Relaxed crystal structures

Ca7Mg6Si14 (P6/mmm), relaxed in r2SCAN:
{"group": "P6/mmm", "cell": {"a": 12.923, "c": 4.188}, "sites": [["Ca", "1a", 0, 0, 0], ["Ca", "6l", 0.1857, 0.3714, 0], ["Mg", "6m", 0.4142, 0.8284, 0.5], ["Si", "2c", "1/3", "2/3", 0], ["Si", "6k", 0.1802, 0, 0.5], ["Si", "6k", 0.3556, 0, 0.5]]}

Ca2Mg3Zn (P63/mmc), relaxed in r2SCAN:
{"group": "P6_3/mmc", "cell": {"a": 6.097, "c": 9.574}, "sites": [["Ca", "4f", "1/3", "2/3", 0.0584], ["Zn", "2a", 0, 0, 0], ["Mg", "6h", 0.8365, 0.673, 0.25]]}

CaMgHg2 (Fm-3m), relaxed in r2SCAN:
{"group": "Fm-3m", "cell": {"a": 7.203}, "sites": [["Ca", "4a", 0, 0, 0], ["Mg", "4b", 0.5, 0.5, 0.5], ["Hg", "8c", 0.25, 0.25, 0.25]]}

Ca3MgHg4 (Im-3m), relaxed in r2SCAN:
{"group": "Im-3m", "cell": {"a": 7.384}, "sites": [["Mg", "2a", 0, 0, 0], ["Ca", "6b", 0, 0.5, 0.5], ["Hg", "8c", 0.25, 0.25, 0.25]]}

Ca2MgHg (Fm-3m), relaxed in PBEsol:
{"group": "Fm-3m", "cell": {"a": 7.587}, "sites": [["Hg", "4a", 0, 0, 0], ["Mg", "4b", 0.5, 0.5, 0.5], ["Ca", "8c", 0.25, 0.25, 0.25]]}

Ca4MgHg5 (P4/mmm), relaxed in r2SCAN:
{"group": "P4/mmm", "cell": {"a": 3.687, "c": 18.572}, "sites": [["Mg", "1a", 0, 0, 0], ["Ca", "2g", 0, 0, 0.1905], ["Ca", "2g", 0, 0, 0.3965], ["Hg", "2h", 0.5, 0.5, 0.088], ["Hg", "2h", 0.5, 0.5, 0.2942], ["Hg", "1d", 0.5, 0.5, 0.5]]}

CaMgTl2 (Fm-3m), relaxed in PBEsol:
{"group": "Fm-3m", "cell": {"a": 7.402}, "sites": [["Ca", "4a", 0, 0, 0], ["Mg", "4b", 0.5, 0.5, 0.5], ["Tl", "8c", 0.25, 0.25, 0.25]]}

Ca4MgTl5 (P4/mmm), relaxed in r2SCAN:
{"group": "P4/mmm", "cell": {"a": 3.783, "c": 19.285}, "sites": [["Mg", "1a", 0, 0, 0], ["Ca", "2g", 0, 0, 0.1917], ["Ca", "2g", 0, 0, 0.3976], ["Tl", "2h", 0.5, 0.5, 0.0879], ["Tl", "2h", 0.5, 0.5, 0.2956], ["Tl", "1d", 0.5, 0.5, 0.5]]}

CaMgIn2 (Fm-3m), relaxed in PBEsol:
{"group": "Fm-3m", "cell": {"a": 7.321}, "sites": [["Ca", "4a", 0, 0, 0], ["Mg", "4b", 0.5, 0.5, 0.5], ["In", "8c", 0.25, 0.25, 0.25]]}

Ca2MgTl3 (P-3m1), relaxed in PBEsol:
{"group": "P-3m1", "cell": {"a": 5.277, "c": 6.541}, "sites": [["Mg", "1a", 0, 0, 0], ["Ca", "2d", "1/3", "2/3", 0.6814], ["Tl", "2d", "1/3", "2/3", 0.169], ["Tl", "1b", 0, 0, 0.5]]}

CaMgPb2 (Fm-3m), relaxed in PBEsol:
{"group": "Fm-3m", "cell": {"a": 7.558}, "sites": [["Ca", "4a", 0, 0, 0], ["Mg", "4b", 0.5, 0.5, 0.5], ["Pb", "8c", 0.25, 0.25, 0.25]]}

CaMgPb2 (Fm-3m), relaxed in r2SCAN:
{"group": "Fm-3m", "cell": {"a": 7.618}, "sites": [["Ca", "4a", 0, 0, 0], ["Mg", "4b", 0.5, 0.5, 0.5], ["Pb", "8c", 0.25, 0.25, 0.25]]}
